Relaxed structures: Mo3Rh5

In Mo3Rh5, a fraction x of the Mo atoms was replaced by W. Every composition used one cell of 8 atoms with 3 of these sites, and the atoms and the lattice relaxed.

Mo3Rh5 (Amm2), relaxed in r2SCAN-L (VASP):
{"group": "Amm2", "cell": {"a": 4.4, "b": 5.489, "c": 9.617}, "sites": [["Mo", "2a", 0, 0, 0.0003], ["Mo", "2a", 0, 0, 0.5051], ["Mo", "2b", 0.5, 0, 0.3347], ["Rh", "2b", 0.5, 0, 0.8362], ["Rh", "4d", 0, 0.2488, 0.7553], ["Rh", "4e", 0.5, 0.248, 0.0868]]}

Mo3Rh5 (Amm2), relaxed in HISS+SOC (our DFT code):
{"group": "Amm2", "cell": {"a": 4.332, "b": 5.386, "c": 9.505}, "sites": [["Mo", "2a", 0, 0, 0.0002], ["Mo", "2a", 0, 0, 0.5041], ["Mo", "2b", 0.5, 0, 0.3353], ["Rh", "2b", 0.5, 0, 0.8368], ["Rh", "4d", 0, 0.2452, 0.7549], ["Rh", "4e", 0.5, 0.2454, 0.0872]]}

Mo3Rh5 (Amm2), relaxed in rev-vdW-DF2 (CP2K):
{"group": "Amm2", "cell": {"a": 4.389, "b": 5.479, "c": 9.587}, "sites": [["Mo", "2a", 0, 0, 0.0007], ["Mo", "2a", 0, 0, 0.5052], ["Mo", "2b", 0.5, 0, 0.3347], ["Rh", "2b", 0.5, 0, 0.8361], ["Rh", "4d", 0, 0.249, 0.7554], ["Rh", "4e", 0.5, 0.2484, 0.0865]]}

Mo2WRh5 (Amm2), relaxed in PBEsol (our DFT code):
{"group": "Amm2", "cell": {"a": 4.355, "b": 5.44, "c": 9.498}, "sites": [["Mo", "2a", 0, 0, 0.5048], ["Mo", "2b", 0.5, 0, 0.3343], ["Rh", "2b", 0.5, 0, 0.8358], ["Rh", "4d", 0, 0.2495, 0.7556], ["Rh", "4e", 0.5, 0.2487, 0.0869], ["W", "2a", 0, 0, 0.0007]]}

Mo2WRh5 (Amm2), relaxed in r2SCAN-L (VASP):
{"group": "Amm2", "cell": {"a": 4.403, "b": 5.499, "c": 9.614}, "sites": [["Mo", "2a", 0, 0, 0.5041], ["Mo", "2b", 0.5, 0, 0.3346], ["Rh", "2b", 0.5, 0, 0.8364], ["Rh", "4d", 0, 0.2493, 0.7554], ["Rh", "4e", 0.5, 0.2483, 0.087], ["W", "2a", 0, 0, 0.0006]]}

Mo2WRh5 (Amm2), relaxed in r2SCAN+SOC (our DFT code):
{"group": "Amm2", "cell": {"a": 4.372, "b": 5.465, "c": 9.558}, "sites": [["Mo", "2a", 0, 0, 0.5042], ["Mo", "2b", 0.5, 0, 0.3343], ["Rh", "2b", 0.5, 0, 0.8362], ["Rh", "4d", 0, 0.2488, 0.7556], ["Rh", "4e", 0.5, 0.2479, 0.087], ["W", "2a", 0, 0, 0.0004]]}

Mo2WRh5 (Amm2), relaxed in HSE06 (our DFT code):
{"group": "Amm2", "cell": {"a": 4.348, "b": 5.423, "c": 9.525}, "sites": [["Mo", "2a", 0, 0, 0.503], ["Mo", "2b", 0.5, 0, 0.3354], ["Rh", "2b", 0.5, 0, 0.8367], ["Rh", "4d", 0, 0.2468, 0.7549], ["Rh", "4e", 0.5, 0.2467, 0.0875], ["W", "2a", 0, 0, 0.0007]]}

Mo2WRh5 (Amm2), relaxed in HISS+SOC (our DFT code):
{"group": "Amm2", "cell": {"a": 4.336, "b": 5.403, "c": 9.503}, "sites": [["Mo", "2a", 0, 0, 0.5024], ["Mo", "2b", 0.5, 0, 0.3355], ["Rh", "2b", 0.5, 0, 0.8371], ["Rh", "4d", 0, 0.2457, 0.7548], ["Rh", "4e", 0.5, 0.2458, 0.0875], ["W", "2a", 0, 0, 0.001]]}

Mo2WRh5 (Amm2), relaxed in rev-vdW-DF2 (CP2K):
{"group": "Amm2", "cell": {"a": 4.39, "b": 5.489, "c": 9.582}, "sites": [["Mo", "2a", 0, 0, 0.5044], ["Mo", "2b", 0.5, 0, 0.3346], ["Rh", "2b", 0.5, 0, 0.8364], ["Rh", "4d", 0, 0.2495, 0.7556], ["Rh", "4e", 0.5, 0.2485, 0.0866], ["W", "2a", 0, 0, 0.0008]]}

MoW2Rh5 (Amm2), relaxed in PBEsol (our DFT code):
{"group": "Amm2", "cell": {"a": 4.364, "b": 5.44, "c": 9.509}, "sites": [["Mo", "2a", 0, 0, 0.506], ["Rh", "2b", 0.5, 0, 0.8361], ["Rh", "4d", 0, 0.2492, 0.7556], ["Rh", "4e", 0.5, 0.2483, 0.0865], ["W", "2a", 0, 0, 0.0007], ["W", "2b", 0.5, 0, 0.3336]]}

MoW2Rh5 (Amm2), relaxed in HISS+SOC (our DFT code):
{"group": "Amm2", "cell": {"a": 4.345, "b": 5.403, "c": 9.521}, "sites": [["Mo", "2a", 0, 0, 0.5037], ["Rh", "2b", 0.5, 0, 0.8373], ["Rh", "4d", 0, 0.2449, 0.7549], ["Rh", "4e", 0.5, 0.2453, 0.0872], ["W", "2a", 0, 0, 0.0015], ["W", "2b", 0.5, 0, 0.3338]]}

W3Rh5 (Amm2), relaxed in HISS+SOC (our DFT code):
{"group": "Amm2", "cell": {"a": 4.354, "b": 5.416, "c": 9.524}, "sites": [["Rh", "2b", 0.5, 0, 0.8369], ["Rh", "4d", 0, 0.2449, 0.7556], ["Rh", "4e", 0.5, 0.2454, 0.0869], ["W", "2a", 0, 0, 0.0001], ["W", "2a", 0, 0, 0.5063], ["W", "2b", 0.5, 0, 0.3321]]}
